Relaxed crystal structures

ZrV26 (Im-3m), relaxed in r2SCAN:
{"group": "Im-3m", "cell": {"a": 9.109}, "sites": [["Zr", "2a", 0, 0, 0], ["V", "16f", 0.1727, 0.1727, 0.1727], ["V", "12e", 0.3403, 0, 0], ["V", "24h", 0, 0.3329, 0.3329]]}

ThV26 (Im-3m), relaxed in r2SCAN:
{"group": "Im-3m", "cell": {"a": 9.117}, "sites": [["Th", "2a", 0, 0, 0], ["V", "16f", 0.175, 0.175, 0.175], ["V", "12e", 0.3425, 0, 0], ["V", "24h", 0, 0.3334, 0.3334]]}

PaV26 (Im-3m), relaxed in r2SCAN:
{"group": "Im-3m", "cell": {"a": 9.065}, "sites": [["Pa", "2a", 0, 0, 0], ["V", "16f", 0.1712, 0.1712, 0.1712], ["V", "12e", 0.3409, 0, 0], ["V", "24h", 0, 0.3328, 0.3328]]}

HfV26 (Im-3m), relaxed in r2SCAN:
{"group": "Im-3m", "cell": {"a": 9.105}, "sites": [["Hf", "2a", 0, 0, 0], ["V", "16f", 0.1724, 0.1724, 0.1724], ["V", "12e", 0.3388, 0, 0], ["V", "24h", 0, 0.3332, 0.3332]]}
